Relaxed structures from a DFT study of the reaction Sn (second layer) + Si (top layer) → Sn (top layer) + Si (second layer) (direct exchange between the top two layers; the two bonded atoms swap places directly, with no adatom or vacancy to help) on clean Si(001)-2×1, strained by −3.0% in its plane

They can include metastable forms and reference structures, such as a clean host or a free molecule. Learned potentials proposed many of the starting structures, and made any amorphous part.

A slab (H32Si111Sn), relaxed in r2SCAN+rVV10 with the first 64 atoms held:
144
Lattice="14.9135 0 0 0 14.9135 0 0 0 22.5" pbc="T T F"
H 1.864 0.753 6
H 5.593 0.753 6
H 9.321 0.753 6
H 13.049 0.753 6
H 1.864 2.975 6
H 5.593 2.975 6
H 9.321 2.975 6
H 13.049 2.975 6
H 1.864 4.482 6
H 5.593 4.482 6
H 9.321 4.482 6
H 13.049 4.482 6
H 1.864 6.704 6
H 5.593 6.704 6
H 9.321 6.704 6
H 13.049 6.704 6
H 1.864 8.21 6
H 5.593 8.21 6
H 9.321 8.21 6
H 13.049 8.21 6
H 1.864 10.432 6
H 5.593 10.432 6
H 9.321 10.432 6
H 13.049 10.432 6
H 1.864 11.938 6
H 5.593 11.938 6
H 9.321 11.938 6
H 13.049 11.938 6
H 1.864 14.16 6
H 5.593 14.16 6
H 9.321 14.16 6
H 13.049 14.16 6
Si 1.864 1.864 6.993
Si 5.593 1.864 6.993
Si 9.321 1.864 6.993
Si 13.049 1.864 6.993
Si 1.864 5.593 6.993
Si 5.593 5.593 6.993
Si 9.321 5.593 6.993
Si 13.049 5.593 6.993
Si 1.864 9.321 6.993
Si 5.593 9.321 6.993
Si 9.321 9.321 6.993
Si 13.049 9.321 6.993
Si 1.864 13.049 6.993
Si 5.593 13.049 6.993
Si 9.321 13.049 6.993
Si 13.049 13.049 6.993
Si 0 1.864 8.38
Si 3.728 1.864 8.38
Si 7.457 1.864 8.38
Si 11.185 1.864 8.38
Si 0 5.593 8.38
Si 3.728 5.593 8.38
Si 7.457 5.593 8.38
Si 11.185 5.593 8.38
Si 0 9.321 8.38
Si 3.728 9.321 8.38
Si 7.457 9.321 8.38
Si 11.185 9.321 8.38
Si 0 13.049 8.38
Si 3.728 13.049 8.38
Si 7.457 13.049 8.38
Si 11.185 13.049 8.38
Si 3.757 0.003 9.768
Si 7.4 0 9.771
Si 3.779 3.728 9.765
Si 7.439 3.733 9.77
Si 11.239 3.731 9.772
Si 14.882 3.727 9.762
Si 11.189 7.45 9.77
Si 3.735 7.463 9.76
Si 7.399 7.453 9.777
Si 14.842 7.457 9.765
Si 3.801 11.187 9.774
Si 7.443 11.186 9.769
Si 11.25 11.187 9.769
Si 14.904 11.186 9.764
Si 11.213 14.906 9.76
Si 14.863 14.911 9.765
Si 1.851 0.003 11.064
Si 1.872 3.724 11.056
Si 9.341 3.72 11.078
Si 9.294 7.395 11.092
Si 1.829 7.467 11.059
Si 1.896 11.185 11.065
Si 9.349 11.169 11.068
Si 9.311 14.875 11.055
Si 5.611 3.729 11.235
Si 13.071 3.73 11.25
Si 13.011 7.448 11.242
Si 5.548 7.494 11.233
Si 13.088 11.186 11.238
Si 13.032 14.902 11.232
Si 5.572 0.022 11.255
Si 5.634 11.198 11.258
Si 9.346 1.83 12.391
Si 1.876 1.867 12.43
Si 1.79 5.594 12.402
Si 1.875 9.323 12.435
Si 9.338 9.287 12.401
Si 1.873 13.052 12.424
Si 9.316 5.545 12.501
Si 9.323 13.026 12.454
Si 5.45 5.614 12.613
Si 13.069 1.847 12.653
Si 5.609 1.891 12.693
Si 13.021 5.593 12.69
Si 5.609 9.338 12.698
Si 13.065 9.318 12.656
Si 13.057 13.046 12.673
Si 5.605 13.073 12.684
Si 7.602 1.806 13.938
Si 11.121 1.938 13.939
Si 3.545 5.487 13.939
Si 11.114 9.41 13.938
Si 0.093 1.742 13.973
Si 3.65 2.009 13.987
Si 11.101 5.447 14.033
Si 0.052 5.713 13.98
Si 0.089 9.204 13.978
Si 7.598 9.322 13.959
Si 3.651 9.456 13.996
Si 11.118 12.905 13.995
Si 3.647 12.953 13.976
Si 0.097 13.168 13.972
Si 7.535 13.266 14.018
Sn 7.361 5.84 14.296
Si 2.743 0.023 14.719
Si 0.976 3.733 14.716
Si 2.707 7.484 14.717
Si 0.995 11.186 14.721
Si 8.489 11.308 14.687
Si 10.197 14.886 14.713
Si 8.551 3.706 14.838
Si 10.219 7.46 14.763
Si 0.54 0.001 15.512
Si 8.003 0.091 15.53
Si 10.774 3.647 15.541
Si 3.177 3.759 15.514
Si 0.509 7.46 15.516
Si 10.676 11.147 15.508
Si 3.196 11.209 15.517
Si 8.116 7.823 15.749

A slab (H32Si111Sn), relaxed in r2SCAN+rVV10 with the first 64 atoms held:
144
Lattice="14.9135 0 0 0 14.9135 0 0 0 22.5" pbc="T T F"
H 1.864 0.753 6
H 5.593 0.753 6
H 9.321 0.753 6
H 13.049 0.753 6
H 1.864 2.975 6
H 5.593 2.975 6
H 9.321 2.975 6
H 13.049 2.975 6
H 1.864 4.482 6
H 5.593 4.482 6
H 9.321 4.482 6
H 13.049 4.482 6
H 1.864 6.704 6
H 5.593 6.704 6
H 9.321 6.704 6
H 13.049 6.704 6
H 1.864 8.21 6
H 5.593 8.21 6
H 9.321 8.21 6
H 13.049 8.21 6
H 1.864 10.432 6
H 5.593 10.432 6
H 9.321 10.432 6
H 13.049 10.432 6
H 1.864 11.938 6
H 5.593 11.938 6
H 9.321 11.938 6
H 13.049 11.938 6
H 1.864 14.16 6
H 5.593 14.16 6
H 9.321 14.16 6
H 13.049 14.16 6
Si 1.864 1.864 6.993
Si 5.593 1.864 6.993
Si 9.321 1.864 6.993
Si 13.049 1.864 6.993
Si 1.864 5.593 6.993
Si 5.593 5.593 6.993
Si 9.321 5.593 6.993
Si 13.049 5.593 6.993
Si 1.864 9.321 6.993
Si 5.593 9.321 6.993
Si 9.321 9.321 6.993
Si 13.049 9.321 6.993
Si 1.864 13.049 6.993
Si 5.593 13.049 6.993
Si 9.321 13.049 6.993
Si 13.049 13.049 6.993
Si 0 1.864 8.38
Si 3.728 1.864 8.38
Si 7.457 1.864 8.38
Si 11.185 1.864 8.38
Si 0 5.593 8.38
Si 3.728 5.593 8.38
Si 7.457 5.593 8.38
Si 11.185 5.593 8.38
Si 0 9.321 8.38
Si 3.728 9.321 8.38
Si 7.457 9.321 8.38
Si 11.185 9.321 8.38
Si 0 13.049 8.38
Si 3.728 13.049 8.38
Si 7.457 13.049 8.38
Si 11.185 13.049 8.38
Si 3.787 -0.001 9.766
Si 7.438 -0.001 9.764
Si 11.251 -0.001 9.766
Si 14.895 0.001 9.765
Si 3.745 3.726 9.762
Si 7.402 3.732 9.775
Si 11.206 3.73 9.764
Si 14.855 3.728 9.766
Si 3.793 7.456 9.774
Si 7.438 7.456 9.769
Si 11.236 7.456 9.778
Si 14.89 7.458 9.765
Si 3.745 11.186 9.762
Si 7.402 11.183 9.775
Si 11.205 11.186 9.765
Si 14.855 11.187 9.766
Si 1.887 0.003 11.063
Si 1.842 3.726 11.063
Si 9.309 3.74 11.073
Si 1.884 7.46 11.061
Si 9.332 7.451 11.085
Si 1.842 11.184 11.063
Si 9.308 11.177 11.075
Si 9.348 14.907 11.055
Si 13.08 0.004 11.245
Si 5.558 3.721 11.238
Si 13.024 3.728 11.237
Si 13.074 7.461 11.247
Si 5.558 11.186 11.239
Si 13.024 11.196 11.237
Si 5.618 14.909 11.238
Si 5.627 7.453 11.256
Si 1.864 1.865 12.432
Si 9.327 1.86 12.407
Si 1.857 5.594 12.419
Si 1.859 9.321 12.43
Si 9.324 13.05 12.429
Si 1.863 13.05 12.421
Si 9.317 5.591 12.467
Si 9.319 9.317 12.45
Si 5.585 1.854 12.667
Si 13.051 1.87 12.671
Si 5.579 5.575 12.676
Si 13.044 5.588 12.668
Si 5.579 9.329 12.674
Si 13.048 9.338 12.664
Si 5.588 13.049 12.671
Si 13.047 13.055 12.675
Si 7.55 1.933 13.943
Si 3.642 1.738 13.984
Si 11.094 1.769 13.962
Si 0.083 1.989 13.981
Si 7.517 5.342 13.972
Si 0.082 5.48 13.969
Si 3.627 5.703 13.971
Si 11.122 5.737 14.013
Si 3.634 9.196 13.982
Si 11.116 9.216 13.99
Si 0.079 9.448 13.978
Si 7.525 9.535 13.957
Si 0.088 12.938 13.971
Si 7.54 12.943 13.971
Si 3.637 13.161 13.973
Si 11.101 13.184 13.985
Si 0.99 0.007 14.72
Si 2.729 3.719 14.718
Si 10.182 3.748 14.715
Si 0.98 7.464 14.719
Si 2.73 11.18 14.719
Si 10.184 11.204 14.718
Si 8.464 14.896 14.702
Sn 8.455 7.44 15.036
Si 10.66 0.025 15.515
Si 7.98 3.633 15.513
Si 0.527 3.738 15.513
Si 3.184 7.447 15.514
Si 0.528 11.194 15.513
Si 7.981 11.234 15.518
Si 3.192 14.904 15.515
Si 11 7.485 15.619

A slab (H32Si111Sn), relaxed in r2SCAN+rVV10 with the first 64 atoms held:
144
Lattice="14.9135 0 0 0 14.9135 0 0 0 22.5" pbc="T T F"
H 1.864 0.753 6
H 5.593 0.753 6
H 9.321 0.753 6
H 13.049 0.753 6
H 1.864 2.975 6
H 5.593 2.975 6
H 9.321 2.975 6
H 13.049 2.975 6
H 1.864 4.482 6
H 5.593 4.482 6
H 9.321 4.482 6
H 13.049 4.482 6
H 1.864 6.704 6
H 5.593 6.704 6
H 9.321 6.704 6
H 13.049 6.704 6
H 1.864 8.21 6
H 5.593 8.21 6
H 9.321 8.21 6
H 13.049 8.21 6
H 1.864 10.432 6
H 5.593 10.432 6
H 9.321 10.432 6
H 13.049 10.432 6
H 1.864 11.938 6
H 5.593 11.938 6
H 9.321 11.938 6
H 13.049 11.938 6
H 1.864 14.16 6
H 5.593 14.16 6
H 9.321 14.16 6
H 13.049 14.16 6
Si 1.864 1.864 6.993
Si 5.593 1.864 6.993
Si 9.321 1.864 6.993
Si 13.049 1.864 6.993
Si 1.864 5.593 6.993
Si 5.593 5.593 6.993
Si 9.321 5.593 6.993
Si 13.049 5.593 6.993
Si 1.864 9.321 6.993
Si 5.593 9.321 6.993
Si 9.321 9.321 6.993
Si 13.049 9.321 6.993
Si 1.864 13.049 6.993
Si 5.593 13.049 6.993
Si 9.321 13.049 6.993
Si 13.049 13.049 6.993
Si 0 1.864 8.38
Si 3.728 1.864 8.38
Si 7.457 1.864 8.38
Si 11.185 1.864 8.38
Si 0 5.593 8.38
Si 3.728 5.593 8.38
Si 7.457 5.593 8.38
Si 11.185 5.593 8.38
Si 0 9.321 8.38
Si 3.728 9.321 8.38
Si 7.457 9.321 8.38
Si 11.185 9.321 8.38
Si 0 13.049 8.38
Si 3.728 13.049 8.38
Si 7.457 13.049 8.38
Si 11.185 13.049 8.38
Si 7.446 0.001 9.772
Si 11.238 0.001 9.775
Si 14.896 -0.001 9.762
Si 3.754 3.728 9.765
Si 7.4 3.729 9.771
Si 11.213 3.729 9.76
Si 14.858 3.729 9.766
Si 3.788 7.459 9.765
Si 7.446 7.453 9.772
Si 11.237 7.455 9.776
Si 14.896 7.459 9.762
Si 3.741 11.185 9.765
Si 7.387 11.186 9.768
Si 11.197 11.186 9.768
Si 14.847 11.186 9.769
Si 3.788 14.91 9.764
Si 1.887 0.001 11.061
Si 9.344 0.014 11.093
Si 1.848 3.727 11.06
Si 9.312 3.732 11.056
Si 9.343 7.434 11.096
Si 1.887 7.461 11.061
Si 1.836 11.183 11.063
Si 9.287 11.189 11.063
Si 5.567 3.725 11.247
Si 13.028 3.732 11.238
Si 5.618 7.461 11.235
Si 13.081 7.468 11.237
Si 5.555 11.182 11.245
Si 13.014 11.189 11.245
Si 5.618 14.901 11.235
Si 13.081 14.91 11.238
Si 1.867 1.865 12.427
Si 9.32 1.899 12.446
Si 1.869 5.594 12.417
Si 1.86 9.321 12.432
Si 9.308 9.323 12.427
Si 1.86 13.05 12.421
Si 9.31 13.048 12.446
Si 9.323 5.555 12.466
Si 5.585 1.845 12.658
Si 13.063 1.863 12.656
Si 5.589 5.601 12.662
Si 13.064 5.604 12.657
Si 5.587 9.318 12.674
Si 13.047 9.327 12.675
Si 5.59 13.042 12.677
Si 13.045 13.053 12.677
Si 3.645 1.735 13.977
Si 11.123 1.774 13.961
Si 7.524 1.924 13.959
Si 0.089 1.988 13.974
Si 0.096 5.482 13.964
Si 7.519 5.492 13.982
Si 3.642 5.708 13.968
Si 11.136 5.723 13.983
Si 3.639 9.196 13.982
Si 11.089 9.23 13.967
Si 0.081 9.446 13.983
Si 7.533 9.445 13.983
Si 0.086 12.937 13.974
Si 7.526 12.889 14.005
Si 3.634 13.16 13.972
Si 11.099 13.181 13.99
Si 0.992 0.005 14.717
Si 2.744 3.722 14.711
Si 0.992 7.464 14.718
Si 8.443 7.465 14.684
Si 2.732 11.178 14.721
Si 10.182 11.205 14.73
Si 8.448 14.87 14.679
Si 10.315 3.75 14.802
Si 10.641 0.028 15.496
Si 0.539 3.737 15.505
Si 3.194 7.447 15.514
Si 10.639 7.478 15.492
Si 0.53 11.194 15.515
Si 7.982 11.163 15.542
Si 3.194 14.905 15.513
Sn 7.893 3.7 15.914

A slab (H32Si111Sn), relaxed in r2SCAN+rVV10 with the first 64 atoms held:
144
Lattice="14.9135 0 0 0 14.9135 0 0 0 22.5" pbc="T T F"
H 1.864 0.753 6
H 5.593 0.753 6
H 9.321 0.753 6
H 13.049 0.753 6
H 1.864 2.975 6
H 5.593 2.975 6
H 9.321 2.975 6
H 13.049 2.975 6
H 1.864 4.482 6
H 5.593 4.482 6
H 9.321 4.482 6
H 13.049 4.482 6
H 1.864 6.704 6
H 5.593 6.704 6
H 9.321 6.704 6
H 13.049 6.704 6
H 1.864 8.21 6
H 5.593 8.21 6
H 9.321 8.21 6
H 13.049 8.21 6
H 1.864 10.432 6
H 5.593 10.432 6
H 9.321 10.432 6
H 13.049 10.432 6
H 1.864 11.938 6
H 5.593 11.938 6
H 9.321 11.938 6
H 13.049 11.938 6
H 1.864 14.16 6
H 5.593 14.16 6
H 9.321 14.16 6
H 13.049 14.16 6
Si 1.864 1.864 6.993
Si 5.593 1.864 6.993
Si 9.321 1.864 6.993
Si 13.049 1.864 6.993
Si 1.864 5.593 6.993
Si 5.593 5.593 6.993
Si 9.321 5.593 6.993
Si 13.049 5.593 6.993
Si 1.864 9.321 6.993
Si 5.593 9.321 6.993
Si 9.321 9.321 6.993
Si 13.049 9.321 6.993
Si 1.864 13.049 6.993
Si 5.593 13.049 6.993
Si 9.321 13.049 6.993
Si 13.049 13.049 6.993
Si 0 1.864 8.38
Si 3.728 1.864 8.38
Si 7.457 1.864 8.38
Si 11.185 1.864 8.38
Si 0 5.593 8.38
Si 3.728 5.593 8.38
Si 7.457 5.593 8.38
Si 11.185 5.593 8.38
Si 0 9.321 8.38
Si 3.728 9.321 8.38
Si 7.457 9.321 8.38
Si 11.185 9.321 8.38
Si 0 13.049 8.38
Si 3.728 13.049 8.38
Si 7.457 13.049 8.38
Si 11.185 13.049 8.38
Si 7.444 -0.001 9.768
Si 14.905 0 9.764
Si 3.735 3.722 9.76
Si 7.399 3.733 9.777
Si 11.189 3.735 9.771
Si 14.841 3.728 9.765
Si 3.779 7.457 9.765
Si 7.439 7.452 9.77
Si 11.24 7.454 9.772
Si 14.882 7.459 9.762
Si 3.757 11.182 9.769
Si 7.4 11.186 9.771
Si 11.213 11.192 9.76
Si 14.864 11.188 9.765
Si 3.801 14.911 9.773
Si 11.251 14.911 9.769
Si 1.897 0.003 11.065
Si 9.349 0.016 11.067
Si 1.829 3.719 11.058
Si 9.293 3.789 11.093
Si 1.872 7.464 11.056
Si 9.342 7.464 11.078
Si 1.851 11.182 11.064
Si 9.311 11.223 11.056
Si 13.089 0 11.238
Si 5.548 3.69 11.233
Si 13.011 3.738 11.242
Si 5.612 7.455 11.235
Si 13.071 7.455 11.25
Si 13.032 11.198 11.232
Si 5.573 11.163 11.255
Si 5.634 14.899 11.258
Si 1.875 1.864 12.437
Si 9.339 1.897 12.401
Si 1.79 5.593 12.399
Si 1.877 9.32 12.433
Si 9.347 9.354 12.391
Si 1.875 13.049 12.422
Si 9.317 5.641 12.503
Si 9.326 13.072 12.454
Si 5.451 5.57 12.613
Si 5.61 1.846 12.698
Si 13.066 1.868 12.655
Si 13.021 5.594 12.691
Si 5.609 9.293 12.692
Si 13.07 9.339 12.653
Si 5.607 13.025 12.685
Si 13.059 13.054 12.674
Si 11.116 1.78 13.938
Si 3.544 5.696 13.936
Si 11.122 9.254 13.937
Si 7.603 9.374 13.936
Si 3.653 1.728 13.998
Si 7.599 1.859 13.959
Si 0.089 1.98 13.979
Si 0.053 5.472 13.979
Si 11.102 5.743 14.036
Si 3.652 9.176 13.99
Si 0.093 9.443 13.975
Si 7.537 12.827 14.019
Si 0.099 12.93 13.971
Si 3.647 13.144 13.974
Si 11.121 13.198 13.998
Sn 7.36 5.338 14.298
Si 2.705 3.7 14.714
Si 0.977 7.451 14.714
Si 2.746 11.161 14.723
Si 10.202 11.218 14.718
Si 8.494 14.786 14.682
Si 0.997 14.912 14.719
Si 10.223 3.731 14.767
Si 8.552 7.472 14.834
Si 10.679 0.044 15.509
Si 0.509 3.726 15.517
Si 3.178 7.423 15.513
Si 10.774 7.544 15.54
Si 8.007 11.088 15.529
Si 0.542 11.186 15.513
Si 3.198 14.888 15.517
Si 8.12 3.357 15.749
